Relaxed point defects in MgTiO3 (R3c)

Each is one defect in a periodic cell, named by the atoms that it adds and removes. Nearby atoms may have rearranged, and its site needn't be the most stable one. Unless it was free, the lattice is the bulk crystal's, which may come from another functional.

F in place of one O atom (FMg16O47Ti16, atomic moments summing to 0.9 μB), loosely relaxed in r2SCAN:
80
Lattice="-5.069 -8.7798 0 -10.138 0 0 -5.069 -2.9266 -9.159" pbc="T T T"
Mg -12.668 -7.321 -9.12
Mg -7.616 -7.312 -9.133
Mg -10.138 -2.921 -9.135
Ti -12.676 -10.252 -8.498
Ti -17.745 -10.246 -8.494
Ti -15.225 -5.885 -8.528
Ti -10.135 -5.843 -8.507
O -14.331 -10.429 -7.664
O -9.267 -10.424 -7.66
O -17.083 -8.721 -7.66
O -11.99 -8.732 -7.653
O -14.185 -7.222 -7.653
O -9.141 -7.186 -7.676
O -11.773 -6.046 -7.662
O -6.735 -6.041 -7.652
O -14.492 -4.337 -7.659
O -9.473 -4.321 -7.668
O -11.682 -2.803 -7.668
O -6.614 -2.809 -7.672
Mg -10.127 -8.755 -6.882
Mg -15.212 -8.779 -6.847
Mg -12.624 -4.412 -6.83
Mg -7.616 -4.392 -6.843
Ti -4.999 -3.101 -6.349
Ti -12.698 -7.333 -6.213
Ti -7.608 -7.313 -6.21
Ti -10.136 -2.916 -6.208
O -15.878 -10.179 -5.372
F -10.888 -10.178 -5.387
O -13.671 -8.673 -5.364
O -8.632 -8.675 -5.388
O -16.097 -7.506 -5.375
O -11.005 -7.539 -5.371
O -13.328 -5.804 -5.367
O -8.285 -5.799 -5.37
O -11.109 -4.266 -5.382
O -6.071 -4.289 -5.385
O -13.517 -3.124 -5.357
O -8.477 -3.104 -5.38
Mg -5.068 -5.855 -4.552
Mg -10.154 -5.84 -4.56
Mg -2.547 -1.466 -4.561
Mg -7.652 -1.462 -4.516
Ti -15.22 -8.774 -3.916
Ti -10.112 -8.701 -3.885
Ti -12.682 -4.366 -3.93
Ti -7.598 -4.388 -3.922
O -11.789 -8.961 -3.101
O -6.74 -8.955 -3.092
O -14.544 -7.254 -3.087
O -9.445 -7.231 -3.064
O -11.668 -5.725 -3.085
O -6.614 -5.725 -3.087
O -9.254 -4.566 -3.086
O -4.195 -4.581 -3.081
O -12.002 -2.849 -3.081
O -6.931 -2.847 -3.104
O -9.158 -1.333 -3.075
O -4.102 -1.332 -3.116
Mg -12.67 -7.306 -2.27
Mg -10.14 -2.921 -2.271
Mg -5.068 -2.919 -2.278
Mg -7.582 -7.302 -2.241
Ti -10.142 -5.839 -1.621
Ti -5.062 -5.839 -1.629
Ti -7.603 -1.464 -1.62
Ti -2.531 -1.463 -1.638
O -13.339 -8.712 -0.798
O -8.267 -8.709 -0.794
O -11.127 -7.192 -0.797
O -6.053 -7.185 -0.803
O -13.551 -6.037 -0.794
O -8.481 -6.032 -0.792
O -10.812 -4.322 -0.777
O -5.736 -4.32 -0.797
O -8.582 -2.809 -0.804
O -3.527 -2.8 -0.81
O -11.019 -1.645 -0.804
O -5.944 -1.644 -0.801
Mg -5.077 -8.775 -0.017

F in place of one O atom (FMg38O113Ti38, charge +1), loosely relaxed in r2SCAN:
190
Lattice="7.6035 10.2431 4.5795 12.6725 -1.4633 -4.5795 -5.069 11.7064 -4.5795" pbc="T T T"
O 8.305 8.831 -7.682
O 6.07 10.352 -7.678
O 8.46 11.514 -7.67
Mg 5.049 8.779 -6.855
Mg 10.195 8.752 -6.852
Mg 7.617 13.193 -6.901
Ti 7.679 10.058 -6.366
Ti 10.142 5.842 -6.205
Ti 2.529 10.243 -6.208
Ti 10.127 14.628 -6.21
O 12.005 2.99 -5.379
O 9.15 4.509 -5.378
O 6.728 5.664 -5.381
O 11.793 5.669 -5.377
O 4.41 7.385 -5.383
O 9.474 7.379 -5.389
O 1.548 8.902 -5.378
O 6.634 8.895 -5.407
O 11.684 8.905 -5.38
O -0.882 10.057 -5.378
O 4.197 10.059 -5.389
O 9.245 10.06 -5.403
F 6.855 11.734 -5.43
O 1.868 11.768 -5.376
O 12.001 11.77 -5.378
O 4.081 13.285 -5.379
O 9.099 13.264 -5.397
O 6.733 14.407 -5.376
O 11.775 14.438 -5.377
O 9.462 16.146 -5.376
O 11.679 17.678 -5.379
Mg 10.139 2.922 -4.556
Mg 2.539 7.315 -4.556
Mg 12.676 7.32 -4.557
Mg -0.003 11.705 -4.557
Mg 10.129 11.705 -4.564
Mg 7.591 16.112 -4.567
Mg 12.652 16.086 -4.56
Mg 7.609 7.302 -4.547
Mg 5.015 11.703 -4.524
Ti 15.187 17.502 -3.965
Ti 10.133 -0.006 -3.924
Ti 7.603 4.382 -3.912
Ti 12.67 4.399 -3.924
Ti 0.01 8.779 -3.918
Ti 5.061 8.776 -3.919
Ti 10.142 8.769 -3.914
Ti -2.538 13.165 -3.923
Ti 2.518 13.176 -3.915
Ti 7.638 13.245 -3.885
Ti 12.67 13.163 -3.913
Ti 10.132 17.56 -3.917
O 8.485 -0.188 -3.09
O 5.731 1.523 -3.088
O 10.812 1.511 -3.083
O 3.521 3.048 -3.087
O 8.598 3.041 -3.084
O 13.666 3.058 -3.098
O 5.95 4.201 -3.086
O 11.023 4.194 -3.083
O 3.204 5.917 -3.088
O 8.271 5.909 -3.089
O 13.337 5.918 -3.09
O 0.993 7.44 -3.089
O 6.057 7.441 -3.096
O 11.123 7.435 -3.09
O -1.648 8.578 -3.094
O 3.418 8.599 -3.089
O 8.483 8.592 -3.098
O 13.551 8.594 -3.089
O 0.663 10.308 -3.087
O 5.743 10.317 -3.118
O 10.797 10.308 -3.1
O 15.874 10.305 -3.089
O -1.55 11.828 -3.089
O 3.513 11.835 -3.085
O 8.57 11.829 -3.126
O 13.658 11.828 -3.087
O 0.87 12.988 -3.086
O 5.958 12.986 -3.123
O 11.008 12.986 -3.095
O 16.088 12.98 -3.09
O -1.882 14.686 -3.083
O 3.198 14.698 -3.087
O 8.299 14.716 -3.071
O 13.336 14.697 -3.091
O 0.986 16.219 -3.086
O 6.064 16.215 -3.094
O 11.128 16.225 -3.086
O 16.187 16.212 -3.098
O 3.412 17.372 -3.09
O 8.478 17.374 -3.089
O 13.558 17.376 -3.096
O 10.797 19.085 -3.092
Mg 7.598 1.46 -2.267
Mg 10.137 5.846 -2.265
Mg 15.204 5.848 -2.267
Mg 0.001 5.854 -2.269
Mg 5.07 5.852 -2.265
Mg 2.532 10.245 -2.263
Mg 7.602 10.244 -2.277
Mg 12.668 10.241 -2.268
Mg -0.01 14.636 -2.266
Mg 5.072 14.632 -2.272
Mg 15.204 14.621 -2.263
Mg 7.603 19.028 -2.269
Mg 10.162 14.64 -2.246
Ti -0.002 2.931 -1.636
Ti 5.065 2.924 -1.626
Ti 10.132 2.92 -1.628
Ti 2.535 7.313 -1.624
Ti 7.602 7.315 -1.628
Ti 12.672 7.319 -1.628
Ti 17.734 7.311 -1.633
Ti 0.007 11.711 -1.623
Ti 5.07 11.705 -1.626
Ti 10.14 11.706 -1.631
Ti 15.207 11.701 -1.625
Ti 2.536 16.085 -1.635
Ti 7.603 16.114 -1.613
Ti 12.676 16.092 -1.624
Ti 5.071 20.483 -1.635
O 1.866 0.058 -0.801
O 4.074 1.586 -0.794
O 1.647 2.737 -0.797
O 6.724 2.738 -0.797
O 4.401 4.449 -0.797
O 9.476 4.442 -0.796
O 1.545 5.976 -0.8
O 6.613 5.977 -0.799
O 11.679 5.978 -0.803
O 4.188 7.128 -0.797
O 9.256 7.127 -0.799
O 14.324 7.125 -0.799
O 1.871 8.844 -0.8
O 6.935 8.843 -0.807
O 12.003 8.843 -0.801
O 17.075 8.837 -0.798
O 4.086 10.367 -0.803
O 9.147 10.367 -0.812
O 14.216 10.365 -0.799
O 19.281 10.371 -0.809
O 1.656 11.524 -0.797
O 6.726 11.525 -0.809
O 11.788 11.522 -0.802
O 16.863 11.515 -0.793
O 4.406 13.234 -0.807
O 9.471 13.234 -0.805
O 14.542 13.229 -0.796
O 1.542 14.758 -0.8
O 6.62 14.759 -0.806
O 11.691 14.757 -0.794
O 4.186 15.911 -0.803
O 9.26 15.915 -0.794
O 1.86 17.627 -0.795
O 6.936 17.631 -0.797
O 4.077 19.139 -0.807
O 1.654 20.294 -0.807
Mg 2.532 4.387 0.02
Mg 7.601 4.392 0.02
Mg 5.069 8.778 0.022
Mg 10.135 8.781 0.019
Mg 15.203 8.777 0.02
Mg 2.537 13.17 0.025
Mg 7.604 13.171 0.023
Mg 12.672 13.167 0.027
Mg 5.073 17.558 0.02
Ti 5.064 5.849 0.664
Ti 10.137 5.854 0.664
Ti 2.534 10.241 0.665
Ti 7.601 10.244 0.655
Ti 12.669 10.241 0.663
Ti 5.068 14.631 0.66
Ti 10.138 14.633 0.669
O 3.41 5.656 1.5
O 5.732 7.376 1.489
O 10.804 7.377 1.49
O 3.521 8.9 1.491
O 8.591 8.905 1.484
O 13.662 8.904 1.493
O 5.95 10.055 1.488
O 11.015 10.056 1.49
O 8.269 11.767 1.486
O 6.055 13.292 1.485
O 8.483 14.449 1.491
O 5.735 16.158 1.489
Mg 7.602 7.319 2.292
Mg 5.069 11.704 2.308
Mg 10.134 11.705 2.311
Mg 7.593 10.25 4.54
